Relaxed surfaces of Pd2S (Cmcm)

Miller indices refer to the conventional cell with roughly a = 4.0 Å, b = 13.4 Å, c = 4.0 Å. A slab's termination, or an adsorbate's site, needn't be the most stable one. Unless it was free, the lattice is the bulk crystal's, which may come from another functional.

A (010) slab with C added as an adsorbate (1 C, 32 Pd and 16 S atoms), relaxed in r2SCAN with the first 24 atoms held:
49
Lattice="0 8.0345 0 -7.7914 -4.0173 0 0 0 25.7812" pbc="T T F"
S -3.896 1.004 5.877
S 0 1.004 5.877
S -3.896 5.022 5.877
S 0 5.022 5.877
Pd -5.844 -3.013 7.121
Pd -3.896 -1.004 7.092
Pd -5.844 1.004 7.121
Pd -1.948 1.004 7.121
Pd -3.896 3.013 7.092
Pd 0 3.013 7.092
Pd -1.948 5.022 7.121
Pd 0 7.03 7.092
Pd -5.844 -1.004 9.179
Pd -1.948 -1.004 9.179
Pd -3.896 1.004 9.204
Pd 0 1.004 9.204
Pd -5.844 3.013 9.179
Pd -1.948 3.013 9.179
Pd -3.896 5.022 9.204
Pd 0 5.022 9.204
S -3.896 -1.004 10.423
S -3.896 3.013 10.423
S 0 3.013 10.423
S 0 7.03 10.423
S -5.801 1.003 12.839
S -5.801 5.019 12.839
S -1.989 0.999 12.87
S -1.99 5.021 12.872
Pd -7.787 -3.014 14.033
Pd -5.851 -1.006 14.046
Pd -7.787 1.003 14.032
Pd -5.803 3.011 14.027
Pd -1.983 3.011 14.089
Pd -1.941 7.029 14.104
Pd -3.905 0.949 14.172
Pd -3.906 5.074 14.173
Pd -7.776 -1.006 16.111
Pd -7.753 3.013 16.055
Pd -5.884 -2.966 16.152
Pd -5.885 0.955 16.151
Pd -1.921 1.003 16.173
Pd -3.915 3.011 16.158
Pd -1.921 5.022 16.172
Pd -3.954 -1.007 16.473
C -5.994 -0.999 17.035
S -5.853 3.013 17.361
S -1.945 3.013 17.387
S -1.822 7.03 17.39
S -5.382 -1.01 18.56

A (010) slab (32 Pd and 16 S atoms), relaxed in r2SCAN with the first 24 atoms held:
48
Lattice="0 8.0345 0 -7.7914 -4.0173 0 0 0 25.7812" pbc="T T F"
S -3.896 1.004 5.877
S 0 1.004 5.877
S -3.896 5.022 5.877
S 0 5.022 5.877
Pd -5.844 -3.013 7.121
Pd -3.896 -1.004 7.092
Pd -5.844 1.004 7.121
Pd -1.948 1.004 7.121
Pd -3.896 3.013 7.092
Pd 0 3.013 7.092
Pd -1.948 5.022 7.121
Pd 0 7.03 7.092
Pd -5.844 -1.004 9.179
Pd -1.948 -1.004 9.179
Pd -3.896 1.004 9.204
Pd 0 1.004 9.204
Pd -5.844 3.013 9.179
Pd -1.948 3.013 9.179
Pd -3.896 5.022 9.204
Pd 0 5.022 9.204
S -3.896 -1.004 10.423
S -3.896 3.013 10.423
S 0 3.013 10.423
S 0 7.03 10.423
S -5.832 1.004 12.847
S -1.937 1.003 12.847
S -5.832 5.021 12.847
S -1.937 5.021 12.847
Pd -7.78 -3.014 14.09
Pd -5.832 -1.005 14.067
Pd -7.78 1.004 14.09
Pd -3.884 1.003 14.092
Pd -5.832 3.012 14.067
Pd -1.936 3.012 14.066
Pd -3.884 5.021 14.092
Pd -1.936 7.029 14.067
Pd -7.78 3.012 16.15
Pd -7.779 -1.005 16.15
Pd -3.884 -1.005 16.151
Pd -5.832 1.004 16.177
Pd -1.935 1.004 16.176
Pd -3.884 3.012 16.151
Pd -5.832 5.021 16.177
Pd -1.935 5.02 16.176
S -5.832 -1.005 17.395
S -5.832 3.012 17.394
S -1.936 3.012 17.395
S -1.936 7.029 17.395

A (010) slab with CH3 added as an adsorbate (1 C, 3 H, 32 Pd and 16 S atoms), relaxed in r2SCAN with the first 24 atoms held:
52
Lattice="0 8.0345 0 -7.7914 -4.0173 0 0 0 25.7812" pbc="T T F"
S -3.896 1.004 5.877
S 0 1.004 5.877
S -3.896 5.022 5.877
S 0 5.022 5.877
Pd -5.844 -3.013 7.121
Pd -3.896 -1.004 7.092
Pd -5.844 1.004 7.121
Pd -1.948 1.004 7.121
Pd -3.896 3.013 7.092
Pd 0 3.013 7.092
Pd -1.948 5.022 7.121
Pd 0 7.03 7.092
Pd -5.844 -1.004 9.179
Pd -1.948 -1.004 9.179
Pd -3.896 1.004 9.204
Pd 0 1.004 9.204
Pd -5.844 3.013 9.179
Pd -1.948 3.013 9.179
Pd -3.896 5.022 9.204
Pd 0 5.022 9.204
S -3.896 -1.004 10.423
S -3.896 3.013 10.423
S 0 3.013 10.423
S 0 7.03 10.423
S -1.951 1.005 12.821
S -5.844 5.014 12.85
S -1.945 5.023 12.821
S -5.844 1.017 12.85
Pd -5.844 -1.002 14.016
Pd -1.958 -1.004 14.047
Pd -0.011 0.98 14.044
Pd -1.937 3.014 14.047
Pd -3.885 4.998 14.044
Pd -3.888 1.029 14.051
Pd -5.844 3.014 14.108
Pd -0.008 5.046 14.051
Pd -3.87 -1.015 16.107
Pd -5.844 1.041 16.104
Pd -0.026 3.002 16.107
Pd -5.844 4.991 16.099
Pd -1.958 1.004 16.167
Pd -3.878 3.023 16.167
Pd -1.938 5.022 16.167
Pd -0.018 7.04 16.167
S -5.844 -0.99 17.294
S -1.955 -1.004 17.397
S -5.844 3.013 17.405
S -1.941 3.013 17.397
C -5.844 -0.963 19.113
H -6.739 -0.438 19.439
H -4.948 -0.438 19.439
H -5.844 -1.99 19.469
